Relaxed structures from a DFT study of SiCl3N(CH3)2 adsorbed on Sc/Si-terminated ScSi(010) (axes c < a < b)

They can include metastable forms and reference structures, such as a clean host or a free molecule. Learned potentials proposed many of the starting structures, and made any amorphous part.

A slab (C2Cl3H6NSc32Si33), relaxed in rev-vdW-DF2 with the first 32 atoms held:
77
Lattice="10.8048 0 0 -0.896 10.7675 0 0 0 27.5" pbc="T T F"
Sc 0.619 0.673 6
Sc 6.022 0.673 6
Sc 3.096 3.365 6
Sc 8.499 3.365 6
Sc 0.171 6.057 6
Sc 5.574 6.057 6
Sc 2.648 8.749 6
Sc 8.051 8.749 6
Si 3.321 0.673 6.562
Si 8.723 0.673 6.562
Si 0.395 3.365 6.562
Si 5.798 3.365 6.562
Si 2.873 6.057 6.562
Si 8.275 6.057 6.562
Si -0.053 8.749 6.562
Si 5.35 8.749 6.562
Si 4.559 2.019 8.182
Si 9.961 2.019 8.182
Si 1.634 4.711 8.182
Si 7.036 4.711 8.182
Si 4.111 7.403 8.182
Si 9.514 7.403 8.182
Si 1.186 10.095 8.182
Si 6.588 10.095 8.182
Sc 1.858 2.019 8.744
Sc 7.26 2.019 8.744
Sc 4.335 4.711 8.744
Sc 9.738 4.711 8.744
Sc 1.41 7.403 8.744
Sc 6.812 7.403 8.744
Sc 3.887 10.095 8.744
Sc 9.289 10.095 8.744
Sc 4.542 2.025 10.943
Sc 9.964 2.006 10.936
Sc 1.647 4.729 10.943
Sc 7.031 4.692 10.919
Sc 9.513 7.411 10.916
Sc 1.177 10.132 10.937
Sc 4.131 7.397 10.959
Sc 6.588 10.063 10.955
Si 7.252 1.991 11.479
Si 1.842 2.053 11.536
Si 4.33 4.71 11.522
Si 9.737 4.705 11.483
Si 1.424 7.436 11.456
Si 6.833 7.379 11.517
Si 3.888 10.098 11.485
Si 9.286 10.086 11.535
Si 0.212 6.103 12.984
Si 8.484 3.322 13.092
Si 5.644 6 13.101
Si 2.613 8.789 13.06
Si 6.013 0.64 13.164
Si 0.599 0.704 13.194
Si 3.08 3.41 13.202
Si 8.04 8.711 13.178
Sc 3.314 0.691 13.58
Sc 8.702 0.657 13.592
Sc 5.807 3.339 13.583
Sc 0.345 3.46 13.691
Sc 8.377 5.98 13.669
Sc -0.041 8.717 13.716
Sc 5.28 8.659 13.735
Sc 2.913 6.176 13.82
Cl 4.371 7.585 15.791
Cl 9.922 5.033 15.863
Si 0.994 6.441 15.867
N 0.114 8.081 15.96
H 2.063 8.96 16.108
H 8.88 7.524 16.29
H 0.687 10.1 16.33
C 1.059 9.08 16.541
C 9.653 8.169 16.725
H 9.279 9.206 16.693
H 1.137 8.955 17.635
H 9.809 7.879 17.779
Cl 1.389 6.111 17.96

A slab (C2Cl3H6NSc32Si33), relaxed in rev-vdW-DF2 with the first 32 atoms held:
77
Lattice="10.8048 0 0 -0.896 10.7675 0 0 0 27.5" pbc="T T F"
Sc 0.619 0.673 6
Sc 6.022 0.673 6
Sc 3.096 3.365 6
Sc 8.499 3.365 6
Sc 0.171 6.057 6
Sc 5.574 6.057 6
Sc 2.648 8.749 6
Sc 8.051 8.749 6
Si 3.321 0.673 6.562
Si 8.723 0.673 6.562
Si 0.395 3.365 6.562
Si 5.798 3.365 6.562
Si 2.873 6.057 6.562
Si 8.275 6.057 6.562
Si -0.053 8.749 6.562
Si 5.35 8.749 6.562
Si 4.559 2.019 8.182
Si 9.961 2.019 8.182
Si 1.634 4.711 8.182
Si 7.036 4.711 8.182
Si 4.111 7.403 8.182
Si 9.514 7.403 8.182
Si 1.186 10.095 8.182
Si 6.588 10.095 8.182
Sc 1.858 2.019 8.744
Sc 7.26 2.019 8.744
Sc 4.335 4.711 8.744
Sc 9.738 4.711 8.744
Sc 1.41 7.403 8.744
Sc 6.812 7.403 8.744
Sc 3.887 10.095 8.744
Sc 9.289 10.095 8.744
Sc 4.558 2.014 10.94
Sc 9.962 2.023 10.94
Sc 1.632 4.708 10.939
Sc 7.034 4.71 10.938
Sc 4.112 7.399 10.939
Sc 9.514 7.406 10.937
Sc 1.191 10.095 10.94
Sc 6.592 10.094 10.939
Si 1.86 2.019 11.497
Si 7.261 2.017 11.498
Si 4.337 4.71 11.489
Si 9.734 4.714 11.502
Si 1.41 7.403 11.495
Si 6.81 7.399 11.502
Si 3.893 10.09 11.505
Si 9.289 10.094 11.493
Si 8.056 8.753 13.145
Si 0.62 0.673 13.158
Si 6.024 0.669 13.166
Si 3.098 3.365 13.165
Si 8.498 3.364 13.161
Si 5.57 6.05 13.152
Si 0.169 6.058 13.162
Si 2.65 8.747 13.161
Sc 3.318 0.673 13.576
Sc 8.727 0.672 13.573
Sc 0.397 3.363 13.575
Sc 5.797 3.361 13.565
Sc 2.868 6.054 13.558
Sc 8.269 6.066 13.596
Sc 5.36 8.735 13.611
Sc -0.052 8.751 13.572
H 4.885 3.637 15.84
H 3.255 5.164 16.084
H 6.632 4.009 16.19
Cl 8.187 6.26 16.355
Cl 5.582 8.557 16.369
C 5.6 4.082 16.571
N 5.211 5.468 16.796
C 3.771 5.656 16.938
H 3.507 6.722 16.95
Si 6.293 6.724 17.126
H 5.527 3.467 17.487
H 3.381 5.186 17.859
Cl 6.58 7.092 19.143

A slab (C2Cl3H6NSc32Si33), relaxed in rev-vdW-DF2 with the first 32 atoms held:
77
Lattice="10.8048 0 0 -0.896 10.7675 0 0 0 27.5" pbc="T T F"
Sc 0.619 0.673 6
Sc 6.022 0.673 6
Sc 3.096 3.365 6
Sc 8.499 3.365 6
Sc 0.171 6.057 6
Sc 5.574 6.057 6
Sc 2.648 8.749 6
Sc 8.051 8.749 6
Si 3.321 0.673 6.562
Si 8.723 0.673 6.562
Si 0.395 3.365 6.562
Si 5.798 3.365 6.562
Si 2.873 6.057 6.562
Si 8.275 6.057 6.562
Si -0.053 8.749 6.562
Si 5.35 8.749 6.562
Si 4.559 2.019 8.182
Si 9.961 2.019 8.182
Si 1.634 4.711 8.182
Si 7.036 4.711 8.182
Si 4.111 7.403 8.182
Si 9.514 7.403 8.182
Si 1.186 10.095 8.182
Si 6.588 10.095 8.182
Sc 1.858 2.019 8.744
Sc 7.26 2.019 8.744
Sc 4.335 4.711 8.744
Sc 9.738 4.711 8.744
Sc 1.41 7.403 8.744
Sc 6.812 7.403 8.744
Sc 3.887 10.095 8.744
Sc 9.289 10.095 8.744
Sc 4.557 2.016 10.938
Sc 9.959 2.021 10.943
Sc 1.632 4.709 10.944
Sc 7.038 4.709 10.936
Sc 4.112 7.402 10.938
Sc 9.517 7.405 10.938
Sc 1.187 10.093 10.938
Sc 6.59 10.096 10.943
Si 1.858 2.02 11.495
Si 7.258 2.018 11.498
Si 4.336 4.714 11.496
Si 9.738 4.713 11.499
Si 1.414 7.402 11.503
Si 6.809 7.401 11.496
Si 3.888 10.09 11.502
Si 9.288 10.094 11.495
Si 5.577 6.053 13.141
Si 0.617 0.675 13.16
Si 6.02 0.669 13.163
Si 3.097 3.363 13.154
Si 8.498 3.365 13.171
Si 0.175 6.058 13.164
Si 2.648 8.748 13.151
Si 8.053 8.748 13.154
Sc 3.316 0.673 13.572
Sc 8.721 0.668 13.581
Sc 0.4 3.367 13.581
Sc 5.79 3.359 13.562
Sc 2.882 6.053 13.614
Sc 8.279 6.064 13.564
Sc 5.354 8.74 13.612
Sc -0.054 8.753 13.573
H 8.037 5.255 15.92
H 6.555 3.659 15.958
Cl 3.043 6.027 16.339
H 7.653 6.983 16.316
Cl 5.4 8.591 16.339
H 4.832 3.903 16.452
C 7.529 5.937 16.641
C 5.878 4.131 16.707
N 6.12 5.569 16.711
Si 4.903 6.684 17.104
H 8.058 5.804 17.603
H 6.118 3.651 17.674
Cl 4.625 6.93 19.143

A slab (C2Cl3H6NSc32Si33), relaxed in rev-vdW-DF2 with the first 32 atoms held:
77
Lattice="10.8048 0 0 -0.896 10.7675 0 0 0 27.5" pbc="T T F"
Sc 0.619 0.673 6
Sc 6.022 0.673 6
Sc 3.096 3.365 6
Sc 8.499 3.365 6
Sc 0.171 6.057 6
Sc 5.574 6.057 6
Sc 2.648 8.749 6
Sc 8.051 8.749 6
Si 3.321 0.673 6.562
Si 8.723 0.673 6.562
Si 0.395 3.365 6.562
Si 5.798 3.365 6.562
Si 2.873 6.057 6.562
Si 8.275 6.057 6.562
Si -0.053 8.749 6.562
Si 5.35 8.749 6.562
Si 4.559 2.019 8.182
Si 9.961 2.019 8.182
Si 1.634 4.711 8.182
Si 7.036 4.711 8.182
Si 4.111 7.403 8.182
Si 9.514 7.403 8.182
Si 1.186 10.095 8.182
Si 6.588 10.095 8.182
Sc 1.858 2.019 8.744
Sc 7.26 2.019 8.744
Sc 4.335 4.711 8.744
Sc 9.738 4.711 8.744
Sc 1.41 7.403 8.744
Sc 6.812 7.403 8.744
Sc 3.887 10.095 8.744
Sc 9.289 10.095 8.744
Sc 9.965 2.011 10.937
Sc 1.626 4.717 10.926
Sc 7.027 4.696 10.948
Sc 4.112 7.405 10.935
Sc 9.503 7.401 10.94
Sc 1.189 10.115 10.939
Sc 6.606 10.078 10.94
Sc 4.558 2.026 10.959
Si 1.86 2.024 11.511
Si 7.265 2.008 11.5
Si 4.327 4.719 11.5
Si 9.73 4.708 11.497
Si 1.392 7.409 11.47
Si 6.811 7.394 11.516
Si 3.9 10.111 11.468
Si 9.308 10.088 11.534
Si 2.611 8.8 12.989
Si 6.074 0.606 13.083
Si 3.051 3.431 13.091
Si 5.591 6.007 13.125
Si 0.18 6.066 13.145
Si 0.658 0.685 13.174
Si 8.481 3.348 13.166
Si 8.051 8.73 13.19
Sc 8.737 0.662 13.591
Sc 0.384 3.383 13.582
Sc 8.278 6.034 13.592
Sc 5.726 3.269 13.746
Sc 2.9 6.165 13.658
Sc -0.001 8.745 13.732
Sc 5.278 8.692 13.672
Sc 3.445 0.741 13.809
Cl 4.721 2.229 15.772
Cl 3.758 7.659 15.804
Si 2.305 9.615 15.84
N 0.649 8.786 15.986
H 1.163 6.729 16.213
H -0.136 10.759 16.256
H 9.483 9.437 16.469
H -0.495 7.147 16.693
C 0.552 7.496 16.704
C -0.278 9.744 16.658
H -0.101 9.764 17.746
H 0.877 7.605 17.753
Cl 2.755 9.931 17.918
